Relaxed crystal structures

Sb2Se2S (R-3m), relaxed in vdW-DF3-opt2:
{"group": "R-3m", "cell": {"a": 4.007, "c": 27.989}, "sites": [["Sb", "6c", 0, 0, 0.3963], ["Se", "6c", 0, 0, 0.2138], ["S", "3a", 0, 0, 0]]}

As2Te2Se (R-3m), relaxed in vdW-DF3-opt2:
{"group": "R-3m", "cell": {"a": 3.978, "c": 29.015}, "sites": [["As", "6c", 0, 0, 0.3909], ["Te", "6c", 0, 0, 0.2194], ["Se", "3a", 0, 0, 0]]}
